Relaxed structures from a DFT study of the fcc Rh(111) / 6 atomic planes of rock-salt TiN(001) / fcc Rh(111) junction

They can include metastable forms and reference structures, such as a clean host or a free molecule. Learned potentials proposed many of the starting structures, and made any amorphous part.

The stack (N66Rh160Ti66), relaxed in r2SCAN under constraints:
292
Lattice="9.6145 0 0 2.9341 10.3556 0 0 0 46" pbc="T T F"
Rh 4.054 0.24 6.5
Rh 6.641 0.887 6.5
Rh 9.228 1.534 6.5
Rh 2.2 2.181 6.5
Rh 4.787 2.829 6.5
Rh 7.374 3.476 6.5
Rh 9.961 4.123 6.5
Rh 2.934 4.77 6.5
Rh 5.521 5.418 6.5
Rh 8.108 6.065 6.5
Rh 10.695 6.712 6.5
Rh 3.667 7.359 6.5
Rh 6.254 8.006 6.5
Rh 8.841 8.654 6.5
Rh 11.428 9.301 6.5
Rh 4.401 9.948 6.5
Rh 8.124 0.451 8.698
Rh 1.096 1.098 8.698
Rh 3.683 1.745 8.698
Rh 6.27 2.392 8.698
Rh 8.857 3.04 8.698
Rh 1.83 3.687 8.698
Rh 4.417 4.334 8.698
Rh 7.004 4.981 8.698
Rh 9.591 5.628 8.698
Rh 2.563 6.276 8.698
Rh 5.15 6.923 8.698
Rh 7.737 7.57 8.698
Rh 10.324 8.217 8.698
Rh 3.297 8.865 8.698
Rh 5.884 9.512 8.698
Rh 8.471 10.159 8.698
Rh 9.612 0.032 10.846
Rh 4.78 8.424 10.84
Rh 7.37 9.082 10.834
Rh 9.96 9.735 10.836
Rh 2.586 0.68 10.865
Rh 5.172 1.324 10.889
Rh 7.755 1.96 10.909
Rh 10.344 2.603 10.907
Rh 3.318 3.248 10.909
Rh 5.904 3.893 10.914
Rh 8.485 4.536 10.899
Rh 11.069 5.178 10.885
Rh 4.039 5.821 10.866
Rh 6.627 6.461 10.86
Rh 9.215 7.11 10.854
Rh 11.806 7.765 10.852
Rh 4.062 0.241 13.036
Rh 3.674 7.332 13.014
Rh 6.271 7.991 12.97
Rh 8.857 8.647 12.958
Rh 11.44 9.302 12.975
Rh 4.406 9.954 12.997
Rh 6.659 0.867 13.113
Rh 9.247 1.491 13.146
Rh 7.385 3.463 13.134
Rh 9.962 4.116 13.109
Rh 2.925 4.767 13.097
Rh 5.512 5.405 13.085
Rh 8.097 6.034 13.094
Rh 10.694 6.678 13.062
Rh 2.224 2.146 13.159
Rh 4.814 2.801 13.157
Rh 10.33 8.227 15.115
Rh 3.317 8.857 15.126
Rh 5.893 9.489 15.141
Rh 7.744 7.602 15.152
Rh 8.463 10.108 15.223
Rh 8.887 3.065 15.291
Rh 1.835 3.733 15.267
Rh 4.403 4.396 15.283
Rh 5.156 6.967 15.253
Rh 8.13 0.362 15.43
Rh 1.135 1.087 15.493
Rh 3.758 1.76 15.509
Rh 6.376 2.379 15.489
Rh 6.933 5.03 15.473
Rh 9.542 5.644 15.502
Rh 2.552 6.322 15.467
Ti 9.975 7.992 17.445
Ti 6.191 0.521 17.518
Ti 9.059 1.502 17.549
Ti 5.156 3.331 17.544
Ti 4.255 6.098 17.528
Ti 7.085 7.073 17.486
Ti 3.319 8.988 17.456
Ti 6.235 9.939 17.47
N 1.333 0.519 17.615
N 4.198 1.456 17.636
Ti 2.277 2.42 17.562
N 7.078 2.393 17.636
Ti 8.163 4.256 17.567
Ti 11.041 5.145 17.581
N 6.221 5.191 17.638
N 9.104 6.12 17.624
N 2.363 7.052 17.597
N 10.997 9.945 17.593
N 5.236 8.02 17.686
N 8.109 8.971 17.7
N 10.02 3.328 17.78
N 3.294 4.253 17.781
Ti 1.34 0.491 19.734
N 6.151 0.501 19.687
Ti 4.224 1.435 19.736
N 9.035 1.438 19.696
N 2.315 2.374 19.722
Ti 7.103 2.381 19.733
N 5.208 3.321 19.709
N 8.098 4.264 19.709
Ti 6.197 5.208 19.732
N 10.994 5.211 19.724
N 4.27 6.149 19.702
Ti 9.079 6.157 19.731
Ti 2.352 7.098 19.718
N 7.154 7.084 19.684
Ti 5.233 8.031 19.711
N 10.046 8.029 19.668
N 3.308 8.97 19.674
Ti 8.118 8.97 19.706
N 6.195 9.916 19.694
Ti 11.003 9.907 19.709
Ti 10.007 3.32 19.781
Ti 3.307 4.264 19.776
N 1.348 0.495 21.817
N 4.237 1.437 21.821
N 7.123 2.379 21.821
N 6.179 5.206 21.821
N 9.068 6.148 21.809
N 2.344 7.09 21.807
N 5.23 8.032 21.822
Ti 10.038 8.035 21.843
Ti 3.315 8.971 21.847
N 8.121 8.972 21.819
N 11.009 9.912 21.805
Ti 6.153 0.497 21.859
Ti 9.036 1.438 21.857
Ti 2.319 2.376 21.871
Ti 5.21 3.322 21.875
N 10.014 3.321 21.851
N 3.291 4.264 21.855
Ti 8.093 4.262 21.87
Ti 10.989 5.205 21.875
Ti 4.266 6.148 21.87
Ti 7.148 7.092 21.854
Ti 6.204 9.91 21.864
Ti 1.347 0.499 23.915
Ti 4.235 1.44 23.928
Ti 7.122 2.375 23.932
Ti 10.015 3.314 23.931
Ti 3.29 4.26 23.939
Ti 6.175 5.205 23.924
Ti 9.068 6.147 23.905
Ti 2.343 7.092 23.909
N 7.149 7.088 23.931
Ti 5.228 8.033 23.922
N 10.04 8.031 23.929
Ti 8.127 8.974 23.915
Ti 11.018 9.915 23.91
N 6.157 0.5 23.967
N 9.042 1.439 23.958
N 2.319 2.378 23.966
N 5.209 3.319 23.98
N 8.096 4.261 23.97
N 10.986 5.204 23.971
N 4.259 6.146 23.966
N 3.314 8.973 23.96
N 6.203 9.914 23.967
Ti 10.969 5.198 26.048
Ti 4.238 6.145 26.047
Ti 7.145 7.085 26.001
Ti 10.059 8.03 26.009
N 1.353 0.493 26.09
Ti 6.164 0.507 26.064
N 4.247 1.438 26.107
Ti 9.048 1.441 26.07
Ti 2.32 2.38 26.077
N 7.124 2.379 26.107
Ti 5.205 3.316 26.075
N 10.009 3.325 26.098
N 3.285 4.265 26.105
Ti 8.087 4.254 26.052
N 6.168 5.202 26.087
N 9.063 6.139 26.059
N 2.343 7.088 26.076
N 5.233 8.031 26.077
Ti 3.332 8.973 26.056
N 8.127 8.977 26.061
Ti 6.21 9.921 26.052
N 11.017 9.913 26.078
N 7.153 7.092 28.003
N 10.041 8.018 28.003
N 9.049 1.428 28.095
N 2.309 2.377 28.084
N 10.945 5.223 28.15
N 3.353 8.958 28.144
N 6.176 0.463 28.185
N 5.197 3.354 28.189
N 8.081 4.285 28.168
Ti 6.192 5.268 28.236
N 4.211 6.158 28.151
Ti 9.024 6.185 28.224
Ti 2.291 7.094 28.243
Ti 5.297 8.019 28.213
Ti 8.173 8.91 28.199
N 6.236 9.886 28.157
Ti 1.285 0.483 28.3
Ti 4.176 1.4 28.34
Ti 7.134 2.395 28.328
Ti 10.051 3.347 28.31
Ti 3.326 4.286 28.264
Ti 11.002 9.863 28.255
Rh 7.878 4.847 30.289
Rh 10.501 5.518 30.275
Rh 3.503 6.137 30.297
Rh 4.059 8.787 30.308
Rh 6.67 9.403 30.282
Rh 9.293 10.08 30.319
Rh 5.258 4.121 30.351
Rh 8.963 0.37 30.533
Rh 6.012 6.824 30.495
Rh 8.575 7.492 30.516
Rh 11.143 8.155 30.498
Rh 1.935 1.004 30.632
Rh 9.699 2.891 30.641
Rh 2.655 3.51 30.557
Rh 4.522 1.63 30.668
Rh 7.123 2.26 30.657
Rh 6.373 5.249 32.637
Rh 8.964 5.905 32.624
Rh 1.94 6.56 32.627
Rh 4.886 0.081 32.722
Rh 1.188 4 32.746
Rh 3.784 4.625 32.669
Rh 4.511 7.222 32.65
Rh 7.087 7.874 32.675
Rh 9.665 8.526 32.686
Rh 2.638 9.163 32.698
Rh 5.224 9.792 32.689
Rh 7.481 0.735 32.77
Rh 0.463 1.394 32.814
Rh 3.049 2.051 32.825
Rh 5.632 2.705 32.808
Rh 8.213 3.357 32.785
Rh 3.407 0.514 34.929
Rh 5.998 1.168 34.931
Rh 8.586 1.827 34.943
Rh 1.562 2.485 34.95
Rh 4.152 3.138 34.947
Rh 6.738 3.791 34.937
Rh 9.326 4.438 34.918
Rh 2.298 5.082 34.894
Rh 4.881 5.718 34.874
Rh 7.47 6.362 34.876
Rh 10.059 7.007 34.874
Rh 3.03 7.651 34.869
Rh 5.611 8.294 34.884
Rh 8.195 8.936 34.898
Rh 10.78 9.58 34.917
Rh 3.753 10.22 34.922
Rh 8.957 0.326 37.085
Rh 1.929 0.973 37.085
Rh 4.516 1.62 37.085
Rh 7.103 2.267 37.085
Rh 9.69 2.915 37.085
Rh 2.663 3.562 37.085
Rh 5.25 4.209 37.085
Rh 7.837 4.856 37.085
Rh 10.424 5.504 37.085
Rh 3.396 6.151 37.085
Rh 5.983 6.798 37.085
Rh 8.57 7.445 37.085
Rh 11.157 8.092 37.085
Rh 4.13 8.74 37.085
Rh 6.717 9.387 37.085
Rh 9.304 10.034 37.085
Rh 4.887 0.115 39.283
Rh 7.474 0.762 39.283
Rh 0.446 1.409 39.283
Rh 3.033 2.056 39.283
Rh 5.62 2.704 39.283
Rh 8.207 3.351 39.283
Rh 1.18 3.998 39.283
Rh 3.767 4.645 39.283
Rh 6.354 5.293 39.283
Rh 8.941 5.94 39.283
Rh 1.913 6.587 39.283
Rh 4.5 7.234 39.283
Rh 7.088 7.881 39.283
Rh 9.675 8.529 39.283
Rh 2.647 9.176 39.283
Rh 5.234 9.823 39.283

The stack (N66Rh160Ti66), relaxed in r2SCAN under constraints:
292
Lattice="9.6145 0 0 2.9341 10.3556 0 0 0 46" pbc="T T F"
Rh 4.054 0.24 6.5
Rh 6.641 0.887 6.5
Rh 9.228 1.534 6.5
Rh 2.2 2.181 6.5
Rh 4.787 2.829 6.5
Rh 7.374 3.476 6.5
Rh 9.961 4.123 6.5
Rh 2.934 4.77 6.5
Rh 5.521 5.418 6.5
Rh 8.108 6.065 6.5
Rh 10.695 6.712 6.5
Rh 3.667 7.359 6.5
Rh 6.254 8.006 6.5
Rh 8.841 8.654 6.5
Rh 11.428 9.301 6.5
Rh 4.401 9.948 6.5
Rh 8.124 0.451 8.698
Rh 1.096 1.098 8.698
Rh 3.683 1.745 8.698
Rh 6.27 2.392 8.698
Rh 8.857 3.04 8.698
Rh 1.83 3.687 8.698
Rh 4.417 4.334 8.698
Rh 7.004 4.981 8.698
Rh 9.591 5.628 8.698
Rh 2.563 6.276 8.698
Rh 5.15 6.923 8.698
Rh 7.737 7.57 8.698
Rh 10.324 8.217 8.698
Rh 3.297 8.865 8.698
Rh 5.884 9.512 8.698
Rh 8.471 10.159 8.698
Rh 11.808 7.771 10.845
Rh 4.781 8.429 10.833
Rh 7.373 9.085 10.833
Rh 9.959 9.739 10.839
Rh 9.613 0.032 10.855
Rh 2.587 0.678 10.88
Rh 5.169 1.317 10.901
Rh 7.757 1.957 10.904
Rh 10.347 2.603 10.906
Rh 3.319 3.249 10.918
Rh 5.898 3.892 10.906
Rh 8.483 4.532 10.89
Rh 11.069 5.177 10.877
Rh 4.04 5.815 10.869
Rh 6.628 6.461 10.857
Rh 9.219 7.114 10.854
Rh 10.703 6.683 13.04
Rh 3.681 7.34 12.987
Rh 6.269 7.997 12.955
Rh 8.852 8.651 12.964
Rh 11.433 9.307 12.983
Rh 4.407 9.952 13.015
Rh 4.07 0.225 13.084
Rh 6.66 0.844 13.128
Rh 9.252 1.496 13.15
Rh 4.8 2.814 13.138
Rh 7.376 3.467 13.11
Rh 9.957 4.117 13.102
Rh 2.924 4.769 13.112
Rh 5.506 5.39 13.113
Rh 8.106 6.027 13.073
Rh 2.227 2.156 13.154
Rh 7.738 7.584 15.116
Rh 10.335 8.226 15.113
Rh 3.311 8.862 15.124
Rh 5.164 6.964 15.173
Rh 5.881 9.474 15.183
Rh 6.304 2.404 15.296
Rh 8.861 3.075 15.266
Rh 1.812 3.75 15.282
Rh 2.566 6.364 15.375
Rh 8.475 10.071 15.374
Rh 8.157 0.425 15.474
Rh 1.167 1.113 15.496
Rh 3.786 1.722 15.484
Rh 4.335 4.384 15.484
Rh 6.947 4.992 15.504
Rh 9.57 5.665 15.486
Ti 7.363 7.249 17.448
Ti 3.626 9.204 17.447
Ti 6.446 0.758 17.535
Ti 2.527 2.582 17.54
Ti 1.633 5.337 17.55
Ti 4.487 6.319 17.503
Ti 10.294 8.226 17.457
Ti 6.519 10.131 17.5
N 1.582 0.716 17.62
N 4.461 1.653 17.627
Ti 9.272 1.688 17.556
Ti 5.534 3.508 17.564
N 3.607 4.445 17.634
Ti 8.419 4.41 17.584
N 6.489 5.379 17.625
N 9.356 6.314 17.6
N 2.622 7.248 17.601
N 8.38 9.197 17.605
N 11.262 10.136 17.595
N 5.5 8.222 17.695
N 7.396 2.587 17.763
N 10.284 3.509 17.779
Ti 1.604 0.685 19.726
N 6.418 0.692 19.687
Ti 4.485 1.634 19.727
N 9.309 1.628 19.715
N 2.59 2.575 19.701
N 5.481 3.519 19.7
Ti 3.581 4.458 19.725
N 8.374 4.466 19.717
N 1.651 5.402 19.697
Ti 6.461 5.411 19.728
N 4.535 6.338 19.681
Ti 9.345 6.352 19.72
Ti 2.616 7.287 19.7
N 7.429 7.284 19.674
Ti 5.502 8.228 19.696
N 10.31 8.225 19.66
N 3.575 9.166 19.664
Ti 8.388 9.165 19.7
N 6.467 10.111 19.671
Ti 11.273 10.097 19.713
Ti 7.387 2.574 19.773
Ti 10.302 3.516 19.775
N 1.619 0.692 21.803
N 4.508 1.634 21.809
N 7.397 2.577 21.844
N 10.288 3.519 21.848
N 3.563 4.461 21.815
N 6.451 5.404 21.81
N 9.339 6.345 21.809
N 2.611 7.283 21.802
Ti 7.416 7.287 21.85
N 5.501 8.223 21.808
Ti 10.306 8.223 21.833
Ti 3.583 9.16 21.838
N 8.391 9.164 21.799
Ti 6.473 10.104 21.837
N 11.279 10.105 21.8
Ti 6.424 0.693 21.852
Ti 9.314 1.635 21.868
Ti 2.591 2.579 21.865
Ti 5.476 3.52 21.855
Ti 8.373 4.464 21.861
Ti 1.651 5.402 21.86
Ti 4.531 6.344 21.854
Ti 1.623 0.694 23.899
Ti 4.514 1.637 23.906
Ti 7.397 2.58 23.921
Ti 10.287 3.524 23.932
Ti 3.563 4.461 23.927
Ti 6.453 5.399 23.911
Ti 9.337 6.342 23.914
Ti 2.604 7.283 23.909
Ti 5.5 8.221 23.904
N 10.306 8.224 23.949
N 3.582 9.165 23.919
Ti 8.393 9.166 23.902
N 6.473 10.108 23.921
Ti 11.276 10.106 23.904
N 6.427 0.695 23.953
N 9.317 1.636 23.963
N 2.592 2.579 23.967
N 5.479 3.521 23.953
N 8.369 4.461 23.957
N 1.644 5.401 23.967
N 4.53 6.34 23.954
N 7.42 7.282 23.953
N 1.628 0.7 26.05
Ti 6.445 0.696 26.042
Ti 9.328 1.646 26.042
Ti 4.522 6.336 26.039
Ti 7.406 7.279 26.037
Ti 10.286 8.225 26.04
Ti 3.576 9.164 25.99
Ti 6.49 10.108 26
N 4.518 1.637 26.073
Ti 2.601 2.588 26.056
N 7.403 2.573 26.09
Ti 5.482 3.52 26.063
N 10.295 3.518 26.106
N 3.557 4.459 26.1
Ti 8.367 4.459 26.068
Ti 1.638 5.396 26.065
N 6.444 5.405 26.081
N 9.334 6.346 26.086
N 2.603 7.282 26.073
N 5.498 8.219 26.053
N 8.391 9.166 26.067
N 11.28 10.108 26.063
N 3.588 9.172 27.988
N 6.477 10.098 28
N 6.47 0.679 28.139
N 5.486 3.509 28.089
N 8.36 4.46 28.075
N 7.38 7.301 28.138
N 10.262 8.237 28.135
Ti 1.671 0.633 28.192
Ti 4.499 1.588 28.246
N 9.352 1.609 28.15
N 2.611 2.541 28.178
N 1.632 5.435 28.18
N 4.515 6.364 28.158
Ti 2.622 7.348 28.224
Ti 5.456 8.263 28.211
Ti 8.341 9.173 28.228
Ti 11.346 10.098 28.203
Ti 7.335 2.561 28.286
Ti 10.23 3.48 28.327
Ti 3.576 4.481 28.316
Ti 6.49 5.428 28.301
Ti 9.374 6.366 28.254
Rh 7.157 0.511 30.291
Rh 9.769 1.126 30.269
Rh 2.777 1.808 30.308
Rh 11.292 6.203 30.341
Rh 4.296 6.928 30.279
Rh 6.92 7.596 30.267
Rh 9.535 8.217 30.292
Rh 5.381 2.454 30.519
Rh 8.688 5.591 30.545
Rh 12.044 8.903 30.488
Rh 4.994 9.571 30.505
Rh 7.558 10.234 30.48
Rh 7.968 3.086 30.623
Rh 3.539 4.341 30.647
Rh 6.117 4.974 30.631
Rh 10.554 3.712 30.657
Rh 2.792 7.33 32.628
Rh 5.383 7.986 32.615
Rh 7.973 8.641 32.615
Rh 10.543 9.304 32.641
Rh 3.149 0.251 32.675
Rh 5.736 0.888 32.682
Rh 8.323 1.518 32.677
Rh 1.305 2.162 32.71
Rh 7.221 6.08 32.735
Rh 9.818 6.705 32.66
Rh 3.506 9.955 32.663
Rh 3.899 2.815 32.758
Rh 6.495 3.475 32.803
Rh 9.081 4.132 32.814
Rh 2.049 4.786 32.798
Rh 4.63 5.437 32.774
Rh 8.71 0.019 34.873
Rh 1.68 0.661 34.886
Rh 4.264 1.305 34.906
Rh 6.851 1.944 34.91
Rh 9.44 2.594 34.918
Rh 2.416 3.249 34.92
Rh 5.005 3.908 34.932
Rh 7.595 4.565 34.939
Rh 10.185 5.219 34.936
Rh 3.156 5.871 34.926
Rh 5.745 6.518 34.907
Rh 8.331 7.163 34.882
Rh 10.914 7.799 34.864
Rh 3.889 8.442 34.866
Rh 6.478 9.087 34.863
Rh 9.063 9.732 34.858
Rh 7.229 0.465 37.074
Rh 9.816 1.112 37.074
Rh 2.788 1.759 37.074
Rh 5.375 2.406 37.074
Rh 7.962 3.054 37.074
Rh 10.549 3.701 37.074
Rh 3.522 4.348 37.074
Rh 6.109 4.995 37.074
Rh 8.696 5.643 37.074
Rh 11.283 6.29 37.074
Rh 4.255 6.937 37.074
Rh 6.842 7.584 37.074
Rh 9.429 8.231 37.074
Rh 12.016 8.879 37.074
Rh 4.989 9.526 37.074
Rh 7.576 10.173 37.074
Rh 3.159 0.254 39.272
Rh 5.746 0.901 39.272
Rh 8.333 1.548 39.272
Rh 1.305 2.195 39.272
Rh 3.892 2.843 39.272
Rh 6.479 3.49 39.272
Rh 9.066 4.137 39.272
Rh 2.039 4.784 39.272
Rh 4.626 5.432 39.272
Rh 7.213 6.079 39.272
Rh 9.8 6.726 39.272
Rh 2.772 7.373 39.272
Rh 5.359 8.02 39.272
Rh 7.947 8.668 39.272
Rh 10.534 9.315 39.272
Rh 3.506 9.962 39.272

The stack (N66Rh160Ti66), relaxed in r2SCAN under constraints:
292
Lattice="9.6145 0 0 2.9341 10.3556 0 0 0 46" pbc="T T F"
Rh 4.054 0.24 6.5
Rh 6.641 0.887 6.5
Rh 9.228 1.534 6.5
Rh 2.2 2.181 6.5
Rh 4.787 2.829 6.5
Rh 7.374 3.476 6.5
Rh 9.961 4.123 6.5
Rh 2.934 4.77 6.5
Rh 5.521 5.418 6.5
Rh 8.108 6.065 6.5
Rh 10.695 6.712 6.5
Rh 3.667 7.359 6.5
Rh 6.254 8.006 6.5
Rh 8.841 8.654 6.5
Rh 11.428 9.301 6.5
Rh 4.401 9.948 6.5
Rh 8.124 0.451 8.698
Rh 1.096 1.098 8.698
Rh 3.683 1.745 8.698
Rh 6.27 2.392 8.698
Rh 8.857 3.04 8.698
Rh 1.83 3.687 8.698
Rh 4.417 4.334 8.698
Rh 7.004 4.981 8.698
Rh 9.591 5.628 8.698
Rh 2.563 6.276 8.698
Rh 5.15 6.923 8.698
Rh 7.737 7.57 8.698
Rh 10.324 8.217 8.698
Rh 3.297 8.865 8.698
Rh 5.884 9.512 8.698
Rh 8.471 10.159 8.698
Rh 11.807 7.777 10.84
Rh 4.783 8.434 10.833
Rh 7.373 9.088 10.836
Rh 9.959 9.74 10.846
Rh 9.613 0.032 10.865
Rh 2.585 0.677 10.889
Rh 5.168 1.313 10.908
Rh 7.757 1.956 10.906
Rh 10.346 2.601 10.909
Rh 3.317 3.246 10.914
Rh 5.898 3.889 10.9
Rh 8.482 4.53 10.886
Rh 11.067 5.174 10.866
Rh 4.039 5.814 10.862
Rh 6.628 6.464 10.854
Rh 9.219 7.118 10.852
Rh 10.702 6.684 13.014
Rh 3.683 7.344 12.969
Rh 6.269 8.001 12.958
Rh 8.852 8.655 12.974
Rh 11.433 9.306 12.998
Rh 4.409 9.949 13.037
Rh 4.072 0.219 13.112
Rh 6.66 0.844 13.144
Rh 4.797 2.817 13.131
Rh 7.374 3.469 13.109
Rh 9.952 4.12 13.097
Rh 2.924 4.757 13.091
Rh 5.511 5.387 13.096
Rh 8.107 6.031 13.062
Rh 9.252 1.499 13.157
Rh 2.227 2.154 13.157
Rh 5.157 6.955 15.15
Rh 7.742 7.581 15.115
Rh 10.342 8.21 15.125
Rh 3.305 8.843 15.141
Rh 5.877 9.461 15.226
Rh 6.298 2.417 15.285
Rh 8.863 3.085 15.267
Rh 1.812 3.748 15.292
Rh 2.57 6.323 15.254
Rh 8.481 10.072 15.431
Rh 8.166 0.442 15.493
Rh 1.175 1.11 15.505
Rh 3.79 1.73 15.481
Rh 4.346 4.38 15.481
Rh 6.958 4.995 15.504
Rh 9.58 5.677 15.464
Ti 7.417 7.349 17.446
Ti 6.491 0.86 17.549
Ti 2.596 2.686 17.544
Ti 1.688 5.455 17.527
Ti 4.523 6.429 17.486
Ti 10.379 8.348 17.456
Ti 3.678 9.295 17.472
Ti 6.562 10.234 17.518
N 1.634 0.813 17.634
N 4.517 1.749 17.637
Ti 9.325 1.775 17.562
Ti 5.601 3.61 17.568
N 3.659 4.547 17.633
Ti 8.474 4.5 17.58
N 6.541 5.477 17.623
N 9.414 6.409 17.596
N 8.435 9.303 17.593
N 11.318 10.232 17.615
N 2.674 7.377 17.684
N 5.549 8.328 17.697
N 7.457 2.684 17.785
N 10.345 3.61 17.771
Ti 1.66 0.791 19.735
N 6.473 0.794 19.701
Ti 4.541 1.736 19.733
N 9.366 1.731 19.72
N 2.645 2.678 19.702
N 5.535 3.621 19.71
Ti 3.635 4.564 19.731
N 8.431 4.568 19.723
N 1.706 5.505 19.699
Ti 6.516 5.514 19.731
N 4.591 6.441 19.682
Ti 9.402 6.456 19.716
Ti 2.67 7.388 19.711
N 7.484 7.386 19.667
Ti 5.556 8.327 19.706
N 10.359 8.327 19.674
N 3.632 9.273 19.691
Ti 8.442 9.263 19.707
N 6.523 10.213 19.686
Ti 11.326 10.204 19.733
Ti 7.444 2.676 19.782
Ti 10.359 3.621 19.773
N 1.674 0.794 21.817
N 4.561 1.736 21.821
N 10.342 3.621 21.85
N 3.616 4.563 21.817
N 6.505 5.504 21.81
N 9.395 6.447 21.807
N 2.667 7.388 21.82
Ti 7.475 7.392 21.843
N 5.557 8.328 21.816
Ti 10.366 8.329 21.849
N 8.447 9.269 21.807
N 11.334 10.208 21.819
Ti 6.474 0.795 21.865
Ti 9.367 1.734 21.87
Ti 2.647 2.678 21.865
N 7.451 2.678 21.855
Ti 5.533 3.619 21.868
Ti 8.426 4.561 21.875
Ti 1.702 5.505 21.865
Ti 4.585 6.448 21.851
Ti 3.641 9.266 21.862
Ti 6.527 10.209 21.859
Ti 1.671 0.799 23.919
Ti 4.561 1.736 23.932
Ti 7.452 2.673 23.938
Ti 10.342 3.617 23.93
Ti 3.61 4.56 23.916
Ti 6.501 5.504 23.906
N 4.585 6.444 23.932
Ti 9.395 6.446 23.913
Ti 2.665 7.387 23.916
N 7.476 7.387 23.926
Ti 5.56 8.331 23.911
Ti 8.453 9.27 23.916
Ti 11.334 10.212 23.922
N 6.48 0.796 23.974
N 9.37 1.737 23.965
N 2.646 2.676 23.961
N 5.532 3.618 23.974
N 8.422 4.56 23.971
N 1.696 5.502 23.964
N 10.366 8.329 23.96
N 3.639 9.271 23.964
N 6.528 10.213 23.961
Ti 4.568 6.444 26.009
Ti 7.482 7.389 25.999
Ti 10.386 8.329 26.048
Ti 3.652 9.274 26.046
Ti 6.536 10.217 26.048
N 1.681 0.792 26.09
Ti 6.485 0.802 26.074
N 4.568 1.738 26.107
Ti 9.371 1.738 26.075
Ti 2.643 2.677 26.07
N 7.443 2.679 26.114
Ti 5.525 3.609 26.066
N 10.336 3.624 26.099
N 3.606 4.56 26.082
Ti 8.411 4.551 26.051
Ti 1.678 5.501 26.051
N 6.496 5.497 26.058
N 9.392 6.444 26.071
N 2.667 7.387 26.079
N 5.561 8.334 26.061
N 8.454 9.271 26.08
N 11.338 10.207 26.095
N 4.582 6.455 28.01
N 7.47 7.381 27.996
N 9.379 1.737 28.084
N 2.638 2.688 28.096
N 1.654 5.518 28.148
N 10.41 8.316 28.144
N 3.678 9.252 28.147
N 6.492 0.762 28.188
N 5.513 3.656 28.186
N 8.387 4.588 28.158
Ti 6.453 5.565 28.201
Ti 9.326 6.455 28.213
Ti 2.716 7.379 28.237
Ti 5.602 8.29 28.219
Ti 8.436 9.205 28.232
N 6.543 10.189 28.166
Ti 1.635 0.77 28.309
Ti 4.547 1.716 28.325
Ti 7.51 2.716 28.336
Ti 10.404 3.636 28.295
Ti 3.625 4.609 28.255
Ti 11.299 10.187 28.263
Rh 5.347 4.39 30.318
Rh 7.97 5.072 30.277
Rh 10.582 5.687 30.3
Rh 11.138 8.337 30.3
Rh 4.139 8.958 30.276
Rh 6.762 9.625 30.287
Rh 9.381 10.351 30.349
Rh 2.744 3.746 30.53
Rh 3.501 6.32 30.488
Rh 6.065 6.983 30.514
Rh 8.63 7.651 30.497
Rh 9.051 0.608 30.553
Rh 2.008 1.226 30.639
Rh 9.771 3.113 30.632
Rh 4.586 1.858 30.656
Rh 7.186 2.487 30.666
Rh 10.131 7.251 32.65
Rh 3.086 7.914 32.624
Rh 5.676 8.569 32.624
Rh 8.267 9.224 32.637
Rh 0.904 0.119 32.743
Rh 6.82 4.037 32.719
Rh 9.417 4.681 32.686
Rh 2.389 5.311 32.691
Rh 4.976 5.948 32.684
Rh 7.553 6.599 32.672
Rh 10.856 9.849 32.668
Rh 3.495 0.762 32.783
Rh 6.076 1.413 32.807
Rh 8.658 2.067 32.823
Rh 1.63 2.724 32.812
Rh 4.225 3.383 32.767
Rh 4.969 0.328 34.935
Rh 7.555 0.98 34.945
Rh 0.53 1.634 34.948
Rh 3.12 2.291 34.941
Rh 5.709 2.95 34.929
Rh 8.299 3.604 34.926
Rh 1.274 4.255 34.919
Rh 3.861 4.894 34.915
Rh 6.446 5.538 34.895
Rh 9.03 6.18 34.881
Rh 1.996 6.822 34.867
Rh 4.581 7.467 34.872
Rh 7.17 8.112 34.875
Rh 9.759 8.755 34.872
Rh 2.728 9.392 34.891
Rh 5.314 10.036 34.916
Rh 9.044 0.556 37.083
Rh 2.016 1.204 37.083
Rh 4.603 1.851 37.083
Rh 7.19 2.498 37.083
Rh 9.777 3.145 37.083
Rh 2.75 3.792 37.083
Rh 5.337 4.44 37.083
Rh 7.924 5.087 37.083
Rh 10.511 5.734 37.083
Rh 3.483 6.381 37.083
Rh 6.07 7.029 37.083
Rh 8.657 7.676 37.083
Rh 11.244 8.323 37.083
Rh 4.217 8.97 37.083
Rh 6.804 9.617 37.083
Rh 9.391 10.265 37.083
Rh 0.912 0.12 39.281
Rh 3.499 0.767 39.281
Rh 6.086 1.415 39.281
Rh 8.673 2.062 39.281
Rh 1.646 2.709 39.281
Rh 4.233 3.356 39.281
Rh 6.82 4.003 39.281
Rh 9.407 4.651 39.281
Rh 2.379 5.298 39.281
Rh 4.966 5.945 39.281
Rh 7.553 6.592 39.281
Rh 10.14 7.24 39.281
Rh 3.113 7.887 39.281
Rh 5.7 8.534 39.281
Rh 8.287 9.181 39.281
Rh 10.874 9.828 39.281
